Relaxed structures from a DFT study of Ge on Si's site at the extrinsic stacking fault on (111) in SiC (F-43m)

They can include metastable forms and reference structures, such as a clean host or a free molecule. Learned potentials proposed many of the starting structures, and made any amorphous part.

A guest at one site (C120GeSi119), relaxed in r2SCAN:
240
Lattice="9.2414 -5.3355 0 0 10.671 0 0 0 25.1666" pbc="T T T"
C 7.692 -2.664 1.878
C 3.081 -0.065 1.855
C 0.002 0.001 1.879
C 6.159 0.001 1.879
C 9.234 0.006 1.878
C 1.484 2.7 1.856
C 4.677 2.7 1.855
C 7.711 2.671 1.878
C 3.081 5.333 1.879
C 6.169 5.342 1.878
C 1.539 7.994 1.878
C 4.623 7.994 1.878
Si 6.161 -3.557 2.506
Si 9.227 -3.554 2.505
Si 4.626 -0.903 2.505
Si 7.699 -0.888 2.507
Ge 3.081 1.779 2.507
Si 6.176 1.782 2.505
Si 7.704 4.448 2.507
Si 1.531 4.458 2.505
Si 4.631 4.458 2.505
Si 0 7.114 2.506
Si 3.081 7.111 2.507
Si 1.536 9.768 2.505
C 6.161 -3.557 4.395
C 1.54 -0.889 4.395
C 4.621 -0.889 4.395
C 7.701 -0.889 4.395
C 0 1.778 4.395
C 6.161 1.778 4.395
C 1.541 4.446 4.395
C 4.621 4.446 4.395
C 7.701 4.446 4.395
C 0 7.114 4.395
C 3.081 7.114 4.395
C 3.081 1.779 4.465
Si 7.701 -4.446 5.024
Si 3.081 -1.778 5.023
Si 6.162 -1.778 5.024
Si 1.535 0.886 5.038
Si 4.627 0.886 5.038
Si 7.702 0.889 5.024
Si 0 3.557 5.023
Si 3.081 3.564 5.038
Si 6.161 3.557 5.023
Si 1.541 6.225 5.024
Si 4.621 6.225 5.024
Si 0 8.893 5.024
C 7.701 -4.447 6.912
C 3.081 -1.778 6.912
C 6.162 -1.778 6.912
C 1.536 0.887 6.922
C 4.625 0.887 6.922
C 7.702 0.889 6.912
C 0 3.557 6.912
C 3.081 3.562 6.922
C 6.161 3.557 6.912
C 1.541 6.225 6.912
C 4.621 6.225 6.912
C 0 8.893 6.912
Si 4.621 -2.667 7.539
Si 7.702 -2.668 7.539
Si 3.081 -0.001 7.542
Si 6.164 -0.001 7.544
Si 1.54 2.668 7.542
Si 4.622 2.668 7.542
Si 7.701 2.667 7.539
Si 0.001 5.336 7.539
Si 3.081 5.339 7.544
Si 6.161 5.336 7.539
Si 9.239 5.334 7.544
Si 1.54 8.004 7.539
C 4.621 -2.667 9.426
C 7.702 -2.668 9.426
C 3.081 0 9.428
C 6.163 -0.001 9.429
C 1.54 2.668 9.428
C 4.621 2.668 9.428
C 7.701 2.668 9.426
C 0.001 5.336 9.426
C 3.081 5.338 9.429
C 6.161 5.336 9.426
C 9.24 5.335 9.429
C 1.54 8.004 9.426
Si 6.161 -3.557 10.058
Si 1.54 -0.889 10.059
Si 4.621 -0.889 10.059
Si 7.702 -0.89 10.06
Si 0 1.778 10.059
Si 3.081 1.779 10.06
Si 6.162 1.778 10.059
Si 1.541 4.447 10.059
Si 4.621 4.447 10.059
Si 7.7 4.446 10.059
Si 0 7.114 10.058
Si 3.081 7.115 10.059
C 6.161 -3.557 11.951
C 1.54 -0.889 11.952
C 4.621 -0.889 11.952
C 7.702 -0.889 11.952
C 0 1.779 11.952
C 3.081 1.779 11.952
C 6.161 1.779 11.952
C 1.541 4.447 11.952
C 4.621 4.447 11.952
C 7.701 4.446 11.952
C 0 7.114 11.951
C 3.081 7.115 11.952
Si 4.621 -2.668 12.576
Si 7.701 -2.668 12.576
Si 0 0 12.576
Si 3.081 0 12.576
Si 6.161 0 12.576
Si 1.54 2.668 12.576
Si 4.621 2.668 12.576
Si 7.701 2.668 12.576
Si 0 5.336 12.576
Si 3.081 5.336 12.576
Si 6.161 5.336 12.576
Si 1.54 8.004 12.576
C 4.621 -2.668 14.462
C 7.701 -2.668 14.462
C 0 0 14.462
C 3.081 0 14.462
C 6.161 0 14.462
C 1.54 2.668 14.462
C 4.621 2.668 14.462
C 7.702 2.668 14.462
C 0 5.336 14.462
C 3.081 5.336 14.462
C 6.161 5.336 14.462
C 1.54 8.003 14.462
Si 7.701 -4.446 15.095
Si 3.081 -1.778 15.094
Si 6.161 -1.778 15.095
Si 1.541 0.889 15.094
Si 4.621 0.889 15.094
Si 7.701 0.889 15.095
Si 0 3.557 15.094
Si 3.081 3.557 15.094
Si 6.161 3.557 15.094
Si 1.54 6.225 15.095
Si 4.621 6.225 15.094
Si 0 8.893 15.095
C 7.701 -4.446 16.987
C 3.081 -1.778 16.987
C 6.161 -1.778 16.987
C 1.541 0.889 16.986
C 4.621 0.889 16.986
C 7.701 0.889 16.987
C 0 3.557 16.987
C 3.081 3.557 16.986
C 6.161 3.557 16.987
C 1.541 6.225 16.987
C 4.621 6.225 16.987
C 0 8.893 16.987
Si 4.621 -2.668 17.612
Si 7.701 -2.668 17.612
Si 0.001 0 17.611
Si 3.081 0 17.612
Si 6.161 0 17.611
Si 1.541 2.668 17.612
Si 4.621 2.668 17.612
Si 7.702 2.668 17.612
Si 0 5.336 17.612
Si 3.081 5.335 17.611
Si 6.161 5.336 17.612
Si 1.541 8.003 17.612
C 4.621 -2.668 19.499
C 7.701 -2.667 19.499
C 0.001 0 19.498
C 3.081 0 19.498
C 6.161 0 19.498
C 1.541 2.668 19.498
C 4.621 2.668 19.498
C 7.702 2.668 19.499
C 0 5.336 19.499
C 3.081 5.335 19.498
C 6.161 5.336 19.499
C 1.541 8.003 19.499
Si 6.161 -3.557 20.126
Si 1.541 -0.889 20.126
Si 4.621 -0.889 20.126
Si 7.7 -0.888 20.125
Si 0 1.779 20.126
Si 3.081 1.779 20.126
Si 6.161 1.779 20.126
Si 1.541 4.446 20.126
Si 4.621 4.446 20.126
Si 7.702 4.447 20.125
Si 0 7.114 20.126
Si 3.081 7.113 20.125
C 6.161 -3.557 22.014
C 1.541 -0.889 22.013
C 4.62 -0.889 22.013
C 7.699 -0.888 22.011
C 0 1.779 22.013
C 3.081 1.779 22.013
C 6.161 1.779 22.013
C 1.54 4.446 22.013
C 4.621 4.446 22.013
C 7.704 4.448 22.011
C 0 7.114 22.014
C 3.081 7.112 22.011
Si 7.702 -4.445 22.641
Si 6.16 -1.778 22.641
Si 9.239 -1.777 22.637
Si 1.541 0.889 22.641
Si 4.621 0.89 22.641
Si 7.701 0.89 22.641
Si 3.081 3.557 22.641
Si 6.164 3.559 22.637
Si 1.54 6.224 22.641
Si 4.621 6.224 22.641
Si 0.001 8.893 22.641
Si 3.081 8.889 22.637
C 7.703 -4.445 24.529
C 6.159 -1.778 24.529
C 9.235 -1.774 24.521
C 1.541 0.89 24.529
C 4.62 0.89 24.529
C 7.7 0.891 24.529
C 3.081 3.556 24.529
C 6.168 3.561 24.521
C 1.54 6.223 24.529
C 4.622 6.223 24.529
C 0.002 8.893 24.529
C 3.081 8.885 24.521
Si 3.081 -0.011 25.146
Si 1.531 2.674 25.146
Si 4.631 2.674 25.146
Si 7.699 -2.666 25.156
Si 0.001 0.001 25.157
Si 6.16 0.001 25.157
Si 9.239 0.001 25.156
Si 7.704 2.67 25.156
Si 3.081 5.334 25.157
Si 6.164 5.337 25.156
Si 1.541 8 25.156
Si 4.621 8 25.156

A guest at one site (C120GeSi119), relaxed in r2SCAN:
240
Lattice="9.2414 -5.3355 0 0 10.671 0 0 0 25.1666" pbc="T T T"
C 4.621 -2.668 1.88
C 7.702 -2.668 1.88
C 0 0 1.95
C 3.08 0 1.88
C 6.161 0 1.88
C 1.54 2.668 1.88
C 4.621 2.668 1.88
C 7.701 2.668 1.88
C 0 5.336 1.88
C 3.081 5.336 1.88
C 6.161 5.336 1.88
C 1.54 8.004 1.88
Si 6.161 -3.557 2.508
Si 1.546 -0.892 2.523
Si 4.621 -0.889 2.508
Si 7.701 -0.889 2.508
Si 0 1.786 2.523
Si 3.08 1.779 2.508
Si 6.161 1.779 2.508
Si 1.54 4.447 2.508
Si 4.62 4.446 2.508
Si 7.695 4.443 2.523
Si 0 7.114 2.508
Si 3.081 7.114 2.508
C 6.161 -3.557 4.396
C 1.545 -0.892 4.407
C 4.621 -0.89 4.397
C 7.701 -0.888 4.397
C 0 1.784 4.407
C 3.08 1.779 4.396
C 6.16 1.779 4.397
C 1.54 4.447 4.397
C 4.62 4.446 4.397
C 7.697 4.444 4.407
C 0 7.115 4.396
C 3.081 7.114 4.397
Si 7.701 -4.446 5.027
Si 3.083 -1.78 5.029
Si 6.162 -1.778 5.024
Si 1.541 0.89 5.027
Si 4.62 0.889 5.024
Si 7.701 0.89 5.024
Si 0 3.56 5.029
Si 3.08 3.557 5.024
Si 6.158 3.556 5.029
Si 1.541 6.226 5.024
Si 4.621 6.225 5.024
Si 0 8.892 5.027
C 7.701 -4.446 6.914
C 3.082 -1.779 6.915
C 6.161 -1.778 6.912
C 1.541 0.89 6.914
C 4.62 0.889 6.912
C 7.701 0.89 6.912
C 0 3.559 6.915
C 3.08 3.557 6.912
C 6.159 3.556 6.915
C 1.54 6.225 6.912
C 4.621 6.225 6.912
C 0 8.892 6.914
Si 4.622 -2.668 7.54
Si 7.701 -2.667 7.54
Si 0 0 7.54
Si 3.081 0 7.54
Si 6.161 0 7.538
Si 1.54 2.669 7.54
Si 4.62 2.667 7.54
Si 7.701 2.668 7.54
Si 0 5.337 7.54
Si 3.081 5.336 7.538
Si 6.161 5.335 7.54
Si 1.541 8.003 7.54
C 4.621 -2.668 9.426
C 7.701 -2.667 9.426
C 0 0 9.426
C 3.081 0 9.426
C 6.161 0 9.425
C 1.54 2.668 9.426
C 4.62 2.668 9.426
C 7.701 2.668 9.426
C 0 5.337 9.426
C 3.081 5.336 9.425
C 6.161 5.336 9.426
C 1.541 8.003 9.426
Si 6.161 -3.557 10.058
Si 1.54 -0.889 10.058
Si 4.621 -0.889 10.058
Si 7.701 -0.889 10.058
Si 0 1.779 10.058
Si 3.08 1.779 10.058
Si 6.161 1.779 10.058
Si 1.54 4.447 10.058
Si 4.621 4.446 10.058
Si 7.701 4.446 10.058
Si 0 7.115 10.058
Si 3.081 7.114 10.058
C 6.161 -3.557 11.95
C 1.54 -0.889 11.95
C 4.621 -0.889 11.95
C 7.701 -0.889 11.95
C 0 1.779 11.95
C 3.08 1.779 11.95
C 6.161 1.779 11.95
C 1.54 4.447 11.95
C 4.621 4.446 11.95
C 7.701 4.446 11.95
C 0 7.114 11.95
C 3.081 7.114 11.95
Si 4.621 -2.668 12.575
Si 7.701 -2.667 12.575
Si 0 0 12.575
Si 3.081 0 12.575
Si 6.161 0 12.575
Si 1.54 2.668 12.575
Si 4.621 2.668 12.575
Si 7.701 2.668 12.575
Si 0 5.336 12.575
Si 3.081 5.336 12.575
Si 6.161 5.336 12.575
Si 1.54 8.003 12.575
C 4.621 -2.668 14.461
C 7.701 -2.668 14.461
C 0 0 14.461
C 3.081 0 14.461
C 6.161 0 14.461
C 1.54 2.668 14.461
C 4.621 2.668 14.461
C 7.701 2.668 14.461
C 0 5.336 14.461
C 3.081 5.336 14.461
C 6.161 5.336 14.461
C 1.54 8.003 14.461
Si 7.701 -4.446 15.093
Si 3.08 -1.778 15.093
Si 6.161 -1.778 15.093
Si 1.54 0.889 15.093
Si 4.621 0.889 15.093
Si 7.701 0.889 15.093
Si 0 3.557 15.093
Si 3.081 3.557 15.093
Si 6.161 3.557 15.093
Si 1.54 6.225 15.093
Si 4.621 6.225 15.093
Si 0 8.893 15.093
C 7.701 -4.446 16.985
C 3.08 -1.778 16.985
C 6.161 -1.778 16.986
C 1.54 0.889 16.985
C 4.621 0.89 16.986
C 7.701 0.889 16.986
C 0 3.557 16.985
C 3.081 3.557 16.986
C 6.162 3.558 16.985
C 1.54 6.225 16.986
C 4.621 6.225 16.986
C 0 8.893 16.985
Si 4.62 -2.667 17.61
Si 7.701 -2.668 17.611
Si 0 0 17.611
Si 3.08 0 17.611
Si 6.161 0 17.611
Si 1.54 2.668 17.611
Si 4.622 2.669 17.61
Si 7.701 2.668 17.61
Si 0 5.335 17.61
Si 3.081 5.336 17.611
Si 6.161 5.336 17.611
Si 1.54 8.004 17.61
C 4.619 -2.666 19.496
C 7.701 -2.668 19.497
C 0 0 19.498
C 3.08 0.001 19.497
C 6.161 0 19.498
C 1.541 2.668 19.497
C 4.623 2.669 19.496
C 7.702 2.668 19.497
C 0 5.333 19.496
C 3.081 5.336 19.498
C 6.161 5.336 19.497
C 1.54 8.003 19.497
Si 6.158 -3.555 20.122
Si 1.54 -0.889 20.125
Si 4.62 -0.888 20.125
Si 7.701 -0.89 20.125
Si 0 1.779 20.125
Si 3.084 1.781 20.122
Si 6.162 1.779 20.125
Si 1.541 4.445 20.125
Si 4.622 4.447 20.125
Si 7.701 4.447 20.125
Si 0 7.111 20.122
Si 3.08 7.115 20.125
C 6.154 -3.553 22.006
C 1.54 -0.889 22.014
C 4.619 -0.887 22.013
C 7.701 -0.891 22.013
C 0 1.778 22.014
C 3.087 1.783 22.006
C 6.163 1.779 22.013
C 1.541 4.444 22.013
C 4.622 4.448 22.013
C 7.702 4.447 22.014
C 0 7.106 22.006
C 3.078 7.115 22.013
Si 7.691 -4.44 22.631
Si 3.08 -1.778 22.642
Si 6.158 -1.777 22.64
Si 1.55 0.895 22.631
Si 4.623 0.891 22.64
Si 7.701 0.886 22.64
Si 0 3.556 22.642
Si 3.083 3.559 22.64
Si 6.162 3.558 22.642
Si 1.54 6.222 22.64
Si 4.618 6.227 22.64
Si 0 8.881 22.631
C 7.645 -4.414 24.507
C 3.078 -1.777 24.53
C 6.154 -1.772 24.529
C 1.597 0.922 24.507
C 4.63 0.893 24.529
C 7.699 0.88 24.529
C 0 3.555 24.53
C 3.088 3.564 24.529
C 6.163 3.559 24.53
C 1.542 6.215 24.529
C 4.612 6.228 24.529
C 0 8.828 24.507
Si 4.618 -2.666 25.158
Si 7.691 -2.656 25.157
Ge 0 0 25.158
Si 3.095 0.003 25.157
Si 6.161 0 25.158
Si 1.55 2.679 25.157
Si 4.623 2.67 25.158
Si 7.696 2.654 25.157
Si 0 5.333 25.158
Si 3.081 5.336 25.158
Si 6.146 5.339 25.157
Si 1.545 7.989 25.157
